Relaxed structures from a DFT study of the Si vacancy at the C core of the basal 90° Shockley partial in SiC (P63mc)

They can include metastable forms and reference structures, such as a clean host or a free molecule. Learned potentials proposed many of the starting structures, and made any amorphous part.

The defect in the dipole's cell (C448Si447, charge +1, net moment 0.9 μB), relaxed in r2SCAN:
895
Lattice="19.5527 -20.1928 -1.5565 17.7566 20.1928 1.5522 0 0 12.3107" pbc="T T T"
C 8.898 -5.502 -0.067
C 17.575 -17.965 -0.011
Si 19.368 -17.34 -0.005
C 19.451 -15.449 -0.007
Si 15.938 -14.795 -0.009
Si 21.24 -14.821 -0.006
C 15.969 -12.907 -0.01
C 21.281 -12.919 -0.008
Si 14.205 -12.277 -0.012
Si 19.511 -12.287 -0.009
Si 24.849 -12.304 -0.014
C 14.205 -10.406 -0.014
C 19.52 -10.396 -0.01
C 24.863 -10.393 -0.01
Si 12.43 -9.795 -0.016
Si 17.743 -9.768 -0.011
Si 23.082 -9.754 -0.009
Si 28.432 -9.761 -0.012
C 12.415 -7.924 -0.023
C 17.722 -7.876 -0.012
C 23.076 -7.843 -0.008
C 28.443 -7.83 -0.007
Si 8.886 -7.351 -0.037
Si 14.176 -7.295 -0.016
Si 19.49 -7.242 -0.01
Si 24.858 -7.199 -0.007
Si 30.236 -7.209 -0.015
C 14.14 -5.424 -0.016
C 19.439 -5.352 -0.009
C 24.831 -5.285 -0.003
C 30.262 -5.289 -0.019
Si 10.656 -4.901 -0.029
Si 5.42 -4.803 -0.023
Si 15.88 -4.755 -0.011
Si 21.202 -4.708 -0.009
Si 32.084 -4.693 -0.01
Si 26.619 -4.623 0.03
C 10.687 -3.076 -0.026
C 5.507 -2.914 -0.018
C 15.781 -2.863 -0.005
C 21.088 -2.811 -0.012
C 32.164 -2.785 -0.015
Si 13.993 -2.267 -0.003
Si 3.803 -2.234 0.012
Si 19.266 -2.2 -0.008
Si 24.647 -2.122 0.011
Si 30.377 -2.115 -0.027
C 13.748 -0.379 0.016
C 19.054 -0.314 -0.005
C 36.008 -0.304 -0.002
C 26.567 -2.685 0.087
C 4.072 -0.341 0.075
Si 11.904 0.199 0.056
Si 5.953 0.252 0.123
Si 27.18 0.544 0.355
C 8.111 -2.993 1.35
Si 25.067 0.538 1.416
C 20.227 -17.979 1.536
Si 22.034 -17.358 1.542
C 22.114 -15.462 1.535
C 16.803 -15.434 1.529
Si 18.582 -14.808 1.531
Si 23.914 -14.843 1.532
C 13.324 -12.886 1.528
C 18.622 -12.913 1.53
C 23.95 -12.932 1.529
Si 16.856 -12.283 1.528
Si 22.176 -12.292 1.53
C 11.549 -10.413 1.524
C 16.86 -10.401 1.527
C 22.189 -10.392 1.53
C 27.538 -10.404 1.528
Si 9.772 -9.807 1.521
Si 15.085 -9.782 1.526
Si 20.407 -9.762 1.529
Si 25.759 -9.752 1.529
C 9.767 -7.945 1.508
C 15.066 -7.901 1.524
C 20.392 -7.862 1.529
C 25.762 -7.829 1.532
Si 11.533 -7.333 1.522
Si 16.826 -7.261 1.527
Si 22.167 -7.225 1.53
Si 27.549 -7.19 1.536
C 11.517 -5.475 1.525
C 6.272 -5.441 1.512
C 16.777 -5.376 1.529
C 22.12 -5.329 1.531
C 27.558 -5.268 1.547
Si 8.049 -4.855 1.451
Si 13.258 -4.814 1.525
Si 18.529 -4.728 1.53
Si 23.892 -4.678 1.533
Si 29.385 -4.661 1.534
C 2.897 -2.865 1.54
C 13.2 -2.937 1.537
C 18.415 -2.835 1.532
C 23.779 -2.781 1.534
C 29.454 -2.76 1.534
Si 11.428 -2.382 1.523
Si 6.409 -2.339 1.516
Si 16.611 -2.221 1.537
Si 21.939 -2.177 1.531
Si 33.118 -2.178 1.529
C 21.696 -0.293 1.528
C 33.353 -0.283 1.506
Si 19.89 0.328 1.537
Si 35.162 0.337 1.529
Si 29.928 0.4 1.519
C 14.367 2.167 1.548
C 19.722 2.22 1.54
C 8.86 2.329 1.506
Si 10.704 2.703 1.537
Si 16.141 2.815 1.543
Si 21.463 2.868 1.539
Si 31.858 2.897 1.544
C 10.67 4.642 1.54
C 5.241 4.706 1.545
C 16.059 4.706 1.542
C 21.392 4.75 1.544
C 31.918 4.778 1.544
Si 7.047 5.323 1.523
Si 12.453 5.301 1.543
Si 17.829 5.353 1.542
Si 23.142 5.407 1.549
Si 28.424 5.46 1.547
C 7.072 7.241 1.534
C 12.437 7.218 1.543
C 17.794 7.248 1.543
C 23.116 7.284 1.545
C 28.424 7.321 1.541
Si 10.65 7.852 1.542
Si 16.007 7.865 1.543
Si 21.339 7.89 1.543
Si 26.649 7.918 1.546
C 10.656 9.772 1.545
C 16.005 9.762 1.545
C 21.329 9.768 1.542
C 26.643 9.777 1.536
Si 14.228 10.399 1.545
Si 19.558 10.398 1.543
Si 24.867 10.387 1.538
C 14.253 12.308 1.548
C 19.576 12.29 1.544
C 24.869 12.254 1.533
Si 16.043 12.928 1.547
Si 21.352 12.904 1.541
C 16.099 14.824 1.55
C 21.398 14.787 1.542
Si 17.896 15.45 1.55
Si 27.659 -2.102 1.601
C 11.255 -0.551 1.593
C 1.35 -0.314 1.552
C 16.381 -0.336 1.55
Si 3.16 0.308 1.568
Si 14.546 0.273 1.57
C 3.347 2.199 1.557
C 30.081 2.288 1.557
C 24.912 2.384 1.551
Si 5.17 2.807 1.556
Si 26.661 2.997 1.598
C 26.662 4.847 1.571
C 18.008 17.348 1.556
Si 16.259 17.993 1.554
C 28.154 -0.242 1.718
C 6.828 -0.491 1.77
C 8.2 -0.488 2.559
Si 8.85 -2.316 2.888
Si 8.884 -7.338 3.041
C 8.883 -5.478 3.014
Si 10.624 -4.846 3.049
Si 24.683 -2.125 3.044
C 30.801 -0.251 3.017
C 24.41 -0.239 3.002
Si 22.547 0.363 3.048
Si 7.891 2.791 3.037
C 17.571 -17.965 3.068
Si 19.364 -17.34 3.073
C 19.448 -15.448 3.071
Si 15.948 -14.783 3.069
Si 21.237 -14.82 3.072
C 15.975 -12.9 3.068
C 21.28 -12.918 3.069
Si 14.207 -12.279 3.068
Si 19.509 -12.287 3.069
Si 24.848 -12.301 3.067
C 14.207 -10.409 3.066
C 19.52 -10.396 3.068
C 24.863 -10.391 3.068
Si 12.433 -9.799 3.063
Si 17.742 -9.769 3.067
Si 23.082 -9.753 3.069
Si 28.432 -9.759 3.069
C 12.421 -7.933 3.057
C 17.722 -7.877 3.066
C 23.076 -7.842 3.069
C 28.442 -7.829 3.076
Si 14.178 -7.294 3.063
Si 19.49 -7.243 3.068
Si 24.858 -7.2 3.07
Si 30.236 -7.208 3.077
C 14.142 -5.421 3.064
C 19.438 -5.353 3.069
C 24.833 -5.288 3.07
C 30.264 -5.289 3.085
Si 5.421 -4.804 3.059
Si 15.879 -4.753 3.068
Si 21.2 -4.709 3.069
Si 32.09 -4.7 3.075
Si 26.622 -4.625 3.075
C 10.591 -2.962 3.057
C 5.515 -2.92 3.062
C 15.777 -2.86 3.075
C 21.083 -2.815 3.069
C 32.181 -2.801 3.08
C 26.573 -2.689 3.075
Si 13.985 -2.26 3.079
Si 3.799 -2.24 3.076
Si 19.264 -2.201 3.071
Si 30.409 -2.121 3.071
C 13.689 -0.378 3.128
C 3.991 -0.341 3.106
C 19.046 -0.316 3.069
C 36.001 -0.302 3.077
Si 0.507 0.323 3.094
Si 17.239 0.308 3.078
Si 32.561 0.365 3.056
C 11.635 2.096 3.092
C 6.048 2.158 3.09
C 17.064 2.201 3.078
C 22.352 2.248 3.079
C 32.705 2.255 3.078
C 27.524 2.375 3.145
Si 13.434 2.768 3.087
Si 18.818 2.843 3.076
Si 24.066 2.934 3.1
Si 34.484 2.872 3.079
Si 29.276 3 3.09
C 7.929 4.696 3.065
C 13.364 4.67 3.083
C 18.736 4.729 3.08
C 24.028 4.802 3.098
C 29.297 4.848 3.082
Si 9.748 5.285 3.074
Si 15.146 5.328 3.082
Si 20.494 5.375 3.081
Si 25.779 5.448 3.105
Si 31.068 5.436 3.082
C 9.754 7.213 3.081
C 15.116 7.233 3.083
C 20.46 7.263 3.081
C 25.768 7.312 3.089
Si 7.974 7.869 3.078
Si 13.328 7.856 3.083
Si 18.679 7.878 3.081
Si 23.991 7.907 3.084
Si 29.309 7.919 3.081
C 13.33 9.765 3.084
C 18.672 9.766 3.082
C 23.984 9.772 3.078
Si 11.552 10.417 3.084
Si 16.898 10.398 3.083
Si 22.213 10.396 3.08
C 11.569 12.343 3.087
C 16.921 12.297 3.085
C 22.223 12.278 3.079
Si 13.368 12.949 3.086
Si 18.703 12.92 3.084
Si 23.998 12.879 3.071
C 18.759 14.81 3.086
C 13.413 14.851 3.087
Si 20.546 15.432 3.083
Si 15.225 15.465 3.088
C 15.329 17.366 3.09
Si 18.918 17.981 3.095
Si 11.772 0.197 3.182
Si 5.785 0.268 3.154
Si 27.863 0.569 3.43
Si 8.339 0.27 4.319
Si 8.03 -4.855 4.547
C 8.073 -2.988 4.48
Si 29.98 0.541 4.487
C 8.775 2.12 4.537
C 20.225 -17.978 4.612
Si 22.03 -17.356 4.619
C 22.112 -15.461 4.611
C 16.801 -15.436 4.608
Si 18.581 -14.809 4.61
Si 23.91 -14.841 4.609
C 13.32 -12.892 4.607
C 18.621 -12.914 4.609
C 23.948 -12.931 4.606
Si 16.856 -12.283 4.608
Si 22.174 -12.292 4.608
C 11.549 -10.413 4.601
C 16.86 -10.401 4.607
C 22.189 -10.391 4.608
C 27.538 -10.403 4.606
Si 9.773 -9.807 4.596
Si 15.085 -9.78 4.604
Si 20.408 -9.76 4.607
Si 25.759 -9.751 4.608
C 9.767 -7.945 4.58
C 15.066 -7.898 4.603
C 20.394 -7.86 4.607
C 25.761 -7.827 4.61
Si 11.532 -7.329 4.587
Si 16.826 -7.26 4.605
Si 22.17 -7.223 4.608
Si 27.545 -7.18 4.615
C 6.265 -5.452 4.592
C 11.514 -5.467 4.58
C 16.777 -5.376 4.607
C 22.128 -5.324 4.608
C 27.535 -5.244 4.626
Si 13.254 -4.807 4.599
Si 18.529 -4.729 4.608
Si 23.904 -4.671 4.607
Si 29.34 -4.611 4.61
C 2.9 -2.86 4.617
C 13.19 -2.927 4.609
C 18.416 -2.836 4.61
C 23.813 -2.765 4.599
C 29.337 -2.633 4.606
Si 11.424 -2.376 4.619
Si 6.39 -2.285 4.605
Si 16.615 -2.221 4.612
Si 21.951 -2.175 4.602
Si 33.13 -2.178 4.61
C 1.363 -0.315 4.64
C 16.403 -0.335 4.617
C 21.7 -0.293 4.581
C 33.356 -0.284 4.607
Si 14.588 0.281 4.629
Si 19.89 0.329 4.599
Si 35.161 0.338 4.618
Si 25.114 0.393 4.594
C 3.358 2.194 4.643
C 14.388 2.174 4.619
C 19.717 2.22 4.614
C 24.956 2.286 4.63
C 30.135 2.386 4.622
Si 10.669 2.691 4.607
Si 5.185 2.798 4.647
Si 16.153 2.821 4.617
Si 21.457 2.868 4.615
Si 31.891 2.937 4.619
C 10.647 4.623 4.617
C 5.245 4.702 4.631
C 16.066 4.71 4.619
C 21.39 4.752 4.62
C 26.66 4.834 4.646
C 31.937 4.806 4.62
Si 7.048 5.326 4.616
Si 12.445 5.294 4.619
Si 17.834 5.355 4.619
Si 23.136 5.419 4.626
Si 28.423 5.45 4.63
C 7.072 7.244 4.62
C 12.432 7.214 4.621
C 17.796 7.25 4.62
C 23.113 7.292 4.623
C 28.424 7.314 4.622
Si 10.65 7.856 4.619
Si 16.01 7.868 4.62
Si 21.337 7.893 4.62
Si 26.649 7.917 4.624
C 10.657 9.775 4.623
C 16.006 9.764 4.621
C 21.328 9.77 4.618
C 26.643 9.775 4.614
Si 14.229 10.402 4.622
Si 19.557 10.399 4.62
Si 24.868 10.388 4.615
C 14.252 12.311 4.624
C 19.575 12.29 4.622
C 24.869 12.258 4.609
Si 16.043 12.929 4.624
Si 21.352 12.904 4.619
C 16.099 14.825 4.626
C 21.398 14.787 4.619
Si 17.897 15.452 4.626
C 18.008 17.351 4.632
Si 16.256 17.994 4.63
Si 27.385 -2.074 4.669
C 6.593 -0.384 4.701
Si 3.184 0.303 4.667
Si 26.664 2.978 4.672
C 11.018 -0.544 4.826
C 26.894 -0.234 4.782
C 9.488 -0.542 5.502
Si 8.98 -2.377 5.964
C 17.574 -17.966 6.144
C 19.45 -15.449 6.149
Si 15.938 -14.795 6.146
C 15.968 -12.907 6.145
C 21.28 -12.919 6.148
Si 14.205 -12.277 6.144
Si 19.51 -12.287 6.147
Si 24.849 -12.305 6.144
C 14.205 -10.407 6.142
C 19.52 -10.396 6.145
C 24.864 -10.394 6.146
Si 12.43 -9.794 6.139
Si 17.743 -9.768 6.144
Si 23.082 -9.754 6.146
Si 28.433 -9.759 6.145
C 12.415 -7.923 6.133
C 17.723 -7.876 6.143
C 23.076 -7.843 6.147
C 28.443 -7.829 6.149
Si 8.885 -7.349 6.116
Si 14.175 -7.289 6.14
Si 19.491 -7.242 6.145
Si 24.858 -7.199 6.149
Si 30.236 -7.208 6.141
C 8.893 -5.499 6.086
C 14.137 -5.413 6.142
C 19.44 -5.352 6.146
C 30.262 -5.288 6.136
Si 10.649 -4.889 6.13
Si 5.414 -4.807 6.129
Si 15.879 -4.753 6.145
Si 21.203 -4.708 6.146
Si 32.084 -4.693 6.145
C 10.656 -3.057 6.138
C 5.496 -2.922 6.128
C 21.09 -2.811 6.143
C 32.164 -2.785 6.14
Si 19.269 -2.2 6.146
Si 30.377 -2.115 6.128
C 19.058 -0.314 6.148
C 24.249 -0.26 6.105
C 30.642 -0.221 6.082
Si 22.49 0.356 6.131
Si 32.503 0.372 6.127
C 11.681 2.119 6.142
Si 7.941 2.744 6.12
C 7.947 4.662 6.145
Si 23.995 12.873 6.149
Si 19.367 -17.341 6.15
Si 21.238 -14.821 6.15
C 24.831 -5.285 6.153
Si 26.62 -4.623 6.186
C 15.781 -2.862 6.151
C 26.567 -2.684 6.243
Si 13.995 -2.26 6.151
Si 3.796 -2.235 6.164
Si 24.647 -2.122 6.167
C 13.786 -0.372 6.173
C 4.05 -0.341 6.228
C 36.008 -0.304 6.152
Si 11.991 0.224 6.21
Si 0.502 0.324 6.169
Si 17.241 0.31 6.158
C 6.088 2.152 6.197
C 17.064 2.202 6.159
C 22.344 2.248 6.151
C 32.695 2.255 6.156
C 27.512 2.355 6.223
Si 13.46 2.792 6.151
Si 18.819 2.841 6.156
Si 24.061 2.937 6.152
Si 34.481 2.869 6.16
Si 29.267 2.953 6.176
C 13.377 4.686 6.157
C 18.737 4.729 6.158
C 24.025 4.803 6.158
C 29.29 4.82 6.168
Si 9.753 5.288 6.154
Si 15.155 5.336 6.157
Si 20.495 5.375 6.159
Si 25.778 5.446 6.178
Si 31.062 5.426 6.16
C 9.755 7.216 6.158
C 15.121 7.238 6.159
C 20.461 7.263 6.159
C 25.767 7.31 6.165
Si 7.974 7.872 6.158
Si 13.331 7.858 6.158
Si 18.68 7.879 6.159
Si 23.991 7.907 6.161
Si 29.309 7.92 6.159
C 13.333 9.765 6.16
C 18.672 9.766 6.159
C 23.983 9.772 6.155
Si 11.555 10.413 6.162
Si 16.898 10.398 6.161
Si 22.211 10.394 6.157
C 11.575 12.332 6.165
C 16.921 12.298 6.162
C 22.221 12.275 6.156
Si 13.371 12.946 6.165
Si 18.703 12.92 6.161
C 13.42 14.848 6.168
C 18.759 14.812 6.163
Si 20.546 15.434 6.161
Si 15.229 15.464 6.166
C 15.336 17.364 6.17
Si 18.919 17.981 6.173
Si 5.92 0.254 6.286
Si 27.18 0.544 6.511
Si 9.41 0.214 7.339
C 8.078 -3.019 7.513
Si 8.035 -4.87 7.608
Si 25.066 0.538 7.572
C 8.966 2.106 7.584
C 20.226 -17.98 7.692
Si 22.034 -17.359 7.697
C 22.113 -15.464 7.691
C 16.802 -15.434 7.685
Si 18.582 -14.808 7.686
Si 23.913 -14.846 7.686
C 13.323 -12.886 7.683
C 18.621 -12.913 7.685
C 23.949 -12.935 7.684
Si 16.855 -12.283 7.683
Si 22.175 -12.293 7.686
C 11.548 -10.413 7.679
C 16.86 -10.401 7.682
C 22.19 -10.393 7.685
C 27.539 -10.405 7.683
Si 9.772 -9.806 7.676
Si 15.085 -9.781 7.68
Si 20.408 -9.762 7.685
Si 25.76 -9.753 7.685
C 9.766 -7.942 7.662
C 15.067 -7.9 7.677
C 20.393 -7.862 7.685
C 25.762 -7.83 7.687
Si 11.533 -7.329 7.676
Si 16.827 -7.261 7.681
Si 22.168 -7.226 7.686
Si 27.55 -7.19 7.692
C 6.261 -5.451 7.667
C 11.515 -5.47 7.676
C 16.779 -5.376 7.682
C 22.121 -5.33 7.686
C 27.558 -5.268 7.702
Si 13.248 -4.794 7.678
Si 18.531 -4.729 7.684
Si 23.893 -4.678 7.689
Si 29.385 -4.661 7.689
C 2.895 -2.868 7.696
C 13.176 -2.904 7.688
C 18.42 -2.835 7.686
C 23.779 -2.781 7.69
C 29.454 -2.76 7.689
Si 6.376 -2.356 7.674
Si 11.403 -2.319 7.671
Si 16.618 -2.22 7.689
Si 21.939 -2.177 7.687
Si 33.119 -2.178 7.684
C 11.158 -0.428 7.728
C 1.344 -0.316 7.71
C 16.401 -0.334 7.704
C 21.696 -0.293 7.684
C 33.354 -0.283 7.661
Si 3.152 0.305 7.728
Si 14.583 0.281 7.724
Si 19.89 0.329 7.692
Si 35.163 0.337 7.684
Si 29.929 0.4 7.674
C 3.347 2.197 7.714
C 14.379 2.175 7.702
C 19.721 2.22 7.695
C 30.081 2.288 7.712
C 24.911 2.384 7.706
Si 5.175 2.803 7.711
Si 10.751 2.76 7.676
Si 16.149 2.82 7.699
Si 21.462 2.868 7.694
Si 31.858 2.896 7.699
C 5.242 4.704 7.703
C 10.684 4.663 7.692
C 16.064 4.711 7.698
C 21.392 4.751 7.699
C 26.662 4.846 7.726
C 31.918 4.778 7.699
Si 7.05 5.316 7.68
Si 12.466 5.316 7.697
Si 17.833 5.355 7.697
Si 23.141 5.407 7.705
Si 28.423 5.46 7.702
C 7.073 7.237 7.693
C 12.441 7.226 7.698
C 17.796 7.25 7.698
C 23.116 7.284 7.701
C 28.423 7.321 7.697
Si 10.652 7.854 7.698
Si 16.01 7.869 7.699
Si 21.339 7.89 7.698
Si 26.649 7.918 7.701
C 10.657 9.774 7.701
C 16.006 9.764 7.7
C 21.329 9.768 7.696
C 26.643 9.777 7.691
Si 14.229 10.4 7.701
Si 19.558 10.398 7.698
Si 24.867 10.387 7.693
C 14.253 12.309 7.703
C 19.574 12.289 7.699
C 24.868 12.254 7.687
Si 16.043 12.928 7.702
Si 21.35 12.902 7.696
C 16.099 14.824 7.705
C 21.394 14.785 7.696
Si 17.897 15.45 7.704
C 18.009 17.348 7.71
Si 16.26 17.993 7.708
Si 27.659 -2.102 7.757
Si 26.66 2.997 7.753
C 6.728 -0.516 7.897
C 28.154 -0.242 7.874
C 8.242 -0.511 8.571
Si 8.817 -2.341 9.061
Si 7.937 2.721 9.146
C 17.57 -17.965 9.224
Si 19.364 -17.34 9.228
C 19.448 -15.448 9.226
Si 15.948 -14.782 9.224
Si 21.237 -14.82 9.227
C 15.975 -12.9 9.223
C 21.279 -12.919 9.224
Si 14.207 -12.279 9.223
Si 19.509 -12.287 9.224
Si 24.851 -12.307 9.22
C 14.207 -10.409 9.22
C 19.52 -10.396 9.223
C 24.865 -10.396 9.223
Si 12.433 -9.799 9.217
Si 17.742 -9.769 9.222
Si 23.083 -9.755 9.224
Si 28.433 -9.76 9.224
C 12.422 -7.933 9.209
C 17.722 -7.877 9.221
C 23.077 -7.844 9.224
C 28.443 -7.83 9.232
Si 8.884 -7.339 9.197
Si 14.178 -7.292 9.213
Si 19.49 -7.243 9.223
Si 24.859 -7.2 9.225
Si 30.236 -7.209 9.233
C 8.882 -5.48 9.17
C 14.143 -5.418 9.21
C 19.438 -5.353 9.224
C 24.833 -5.288 9.225
C 30.264 -5.289 9.241
Si 5.416 -4.814 9.218
Si 10.623 -4.839 9.194
Si 15.881 -4.753 9.22
Si 21.201 -4.709 9.225
Si 32.09 -4.7 9.231
Si 26.622 -4.625 9.231
C 5.505 -2.935 9.227
C 10.584 -2.949 9.197
C 15.784 -2.859 9.224
C 21.084 -2.815 9.225
C 32.181 -2.801 9.235
C 26.573 -2.689 9.231
Si 13.997 -2.257 9.226
Si 3.792 -2.246 9.237
Si 19.265 -2.201 9.227
Si 24.683 -2.125 9.199
Si 30.409 -2.121 9.227
C 19.049 -0.316 9.227
C 30.801 -0.251 9.173
C 36 -0.303 9.234
C 24.409 -0.239 9.157
Si 17.243 0.309 9.238
Si 22.547 0.363 9.204
Si 32.561 0.365 9.212
C 6.064 2.132 9.233
C 11.661 2.113 9.242
C 17.064 2.202 9.237
C 22.352 2.248 9.235
C 32.705 2.255 9.234
Si 13.449 2.78 9.245
Si 18.818 2.843 9.234
Si 34.484 2.872 9.234
Si 29.276 3 9.246
C 7.949 4.643 9.196
C 13.373 4.679 9.238
C 18.736 4.729 9.236
C 29.297 4.848 9.237
Si 9.755 5.278 9.228
Si 15.152 5.333 9.238
Si 20.495 5.375 9.237
Si 31.068 5.436 9.237
C 9.754 7.208 9.236
C 15.119 7.237 9.238
C 20.461 7.263 9.237
C 25.768 7.312 9.244
Si 7.976 7.867 9.232
Si 13.33 7.858 9.24
Si 18.679 7.878 9.237
Si 23.991 7.907 9.239
Si 29.309 7.919 9.236
C 13.331 9.766 9.241
C 18.672 9.765 9.237
C 23.983 9.772 9.233
Si 11.553 10.417 9.24
Si 16.898 10.398 9.239
Si 22.211 10.394 9.235
C 11.57 12.343 9.243
C 16.92 12.297 9.241
C 22.219 12.274 9.234
Si 13.369 12.949 9.241
Si 18.702 12.919 9.239
Si 23.993 12.873 9.226
C 18.758 14.809 9.242
C 13.414 14.851 9.242
Si 20.545 15.43 9.239
Si 15.226 15.465 9.243
C 15.33 17.366 9.245
C 13.724 -0.373 9.271
C 3.975 -0.348 9.271
Si 5.767 0.239 9.304
Si 11.867 0.21 9.296
Si 0.505 0.322 9.252
C 27.524 2.375 9.3
Si 24.065 2.934 9.256
C 24.028 4.802 9.254
Si 25.778 5.448 9.26
Si 18.916 17.98 9.251
Si 27.863 0.569 9.585
Si 8.345 0.219 10.372
Si 29.98 0.541 10.642
C 9.767 -7.945 10.736
Si 11.533 -7.33 10.739
C 11.518 -5.468 10.727
Si 8.032 -4.863 10.708
C 8.072 -3.003 10.652
C 21.699 -0.293 10.738
Si 25.114 0.393 10.75
C 8.789 2.071 10.692
C 20.226 -17.977 10.766
Si 22.032 -17.355 10.771
C 22.114 -15.461 10.764
C 16.801 -15.436 10.763
Si 18.582 -14.809 10.766
Si 23.914 -14.844 10.76
C 13.321 -12.892 10.762
C 18.621 -12.914 10.764
C 23.95 -12.934 10.758
Si 16.856 -12.283 10.763
Si 22.175 -12.293 10.762
C 11.549 -10.413 10.756
C 16.86 -10.401 10.762
C 22.19 -10.392 10.763
C 27.538 -10.407 10.759
Si 9.773 -9.808 10.751
Si 15.085 -9.78 10.758
Si 20.408 -9.761 10.762
Si 25.76 -9.753 10.762
C 15.066 -7.899 10.755
C 20.394 -7.86 10.762
C 25.761 -7.828 10.765
Si 16.826 -7.26 10.759
Si 22.17 -7.223 10.763
Si 27.545 -7.181 10.77
C 6.265 -5.456 10.75
C 16.777 -5.376 10.76
C 22.127 -5.324 10.763
C 27.535 -5.244 10.781
Si 13.264 -4.818 10.75
Si 18.529 -4.729 10.763
Si 23.904 -4.671 10.763
Si 29.34 -4.611 10.766
C 2.899 -2.862 10.778
C 13.216 -2.944 10.753
C 18.416 -2.836 10.765
C 23.813 -2.765 10.755
C 29.337 -2.633 10.762
Si 11.46 -2.409 10.756
Si 6.394 -2.298 10.762
Si 16.614 -2.222 10.767
Si 21.951 -2.175 10.758
Si 33.129 -2.178 10.766
Si 27.385 -2.074 10.824
C 6.624 -0.403 10.846
C 1.362 -0.316 10.801
C 16.4 -0.336 10.777
C 33.356 -0.284 10.763
Si 3.184 0.301 10.827
Si 14.583 0.279 10.791
Si 19.889 0.328 10.758
Si 35.16 0.338 10.774
C 3.36 2.191 10.795
C 14.384 2.172 10.781
C 19.717 2.219 10.771
C 24.956 2.286 10.785
C 30.135 2.386 10.777
Si 10.673 2.674 10.762
Si 5.191 2.785 10.789
Si 16.15 2.819 10.777
Si 21.457 2.868 10.772
Si 31.891 2.938 10.775
Si 26.664 2.978 10.827
C 10.647 4.612 10.771
C 5.248 4.69 10.779
C 16.064 4.709 10.776
C 21.39 4.751 10.776
C 26.66 4.834 10.802
C 31.936 4.806 10.775
Si 7.055 5.302 10.752
Si 12.444 5.289 10.775
Si 17.833 5.354 10.776
Si 23.136 5.419 10.781
Si 28.423 5.45 10.785
C 7.075 7.228 10.766
C 12.431 7.211 10.776
C 17.796 7.25 10.776
C 23.113 7.291 10.778
C 28.424 7.314 10.777
Si 10.649 7.852 10.775
Si 16.009 7.867 10.777
Si 21.336 7.893 10.776
Si 26.649 7.917 10.78
C 10.657 9.772 10.778
C 16.006 9.763 10.778
C 21.327 9.769 10.774
C 26.643 9.775 10.769
Si 14.229 10.401 10.779
Si 19.557 10.398 10.776
Si 24.868 10.388 10.77
C 14.252 12.31 10.78
C 19.573 12.288 10.777
C 24.869 12.257 10.764
Si 16.043 12.929 10.78
Si 21.349 12.901 10.774
C 16.099 14.825 10.782
C 21.394 14.783 10.776
Si 17.897 15.451 10.782
C 18.008 17.35 10.789
Si 16.257 17.993 10.787
C 11.079 -0.575 10.876
C 26.894 -0.235 10.937
C 9.623 -0.72 11.253
Si 9.032 -2.353 12.109
C 30.642 -0.221 12.237
C 24.25 -0.26 12.26
Si 0.5 0.324 12.326
Si 17.234 0.307 12.318
Si 22.491 0.356 12.287
Si 32.502 0.372 12.283
C 6.078 2.142 12.348
C 11.646 2.09 12.307
C 17.061 2.2 12.317
C 22.345 2.248 12.307
C 32.695 2.255 12.312
Si 7.914 2.724 12.265
Si 13.438 2.774 12.313
Si 18.817 2.84 12.313
Si 24.062 2.938 12.307
Si 34.481 2.869 12.316
Si 29.267 2.953 12.331
C 7.943 4.658 12.289
C 13.366 4.672 12.314
C 18.735 4.727 12.314
C 24.026 4.803 12.313
C 29.291 4.82 12.323
Si 9.751 5.275 12.309
Si 15.147 5.329 12.313
Si 20.494 5.374 12.315
Si 25.779 5.446 12.334
Si 31.062 5.426 12.316
C 9.754 7.208 12.313
C 15.117 7.233 12.314
C 20.46 7.263 12.315
C 25.768 7.31 12.321
Si 7.975 7.865 12.308
Si 13.328 7.853 12.314
Si 18.679 7.878 12.315
Si 23.991 7.906 12.317
Si 29.309 7.92 12.314
C 13.332 9.762 12.316
C 18.672 9.765 12.316
C 23.984 9.772 12.311
Si 11.555 10.412 12.317
Si 16.898 10.398 12.317
Si 22.211 10.394 12.313
C 11.575 12.331 12.32
C 16.92 12.298 12.318
C 22.22 12.273 12.312
Si 13.371 12.946 12.321
Si 18.703 12.919 12.317
Si 23.995 12.87 12.306
C 13.419 14.848 12.324
C 18.758 14.811 12.32
Si 20.546 15.433 12.318
Si 15.228 15.464 12.322
C 15.336 17.364 12.326
Si 18.919 17.98 12.332
C 27.512 2.355 12.378
